Relaxed crystal structures

Hf5ZnSn3 (P63/mcm), relaxed in r2SCAN:
{"group": "P6_3/mcm", "cell": {"a": 8.573, "c": 5.807}, "sites": [["Hf", "4d", "1/3", "2/3", 0], ["Hf", "6g", 0.2665, 0, 0.25], ["Zn", "2b", 0, 0, 0], ["Sn", "6g", 0.6137, 0, 0.25]]}
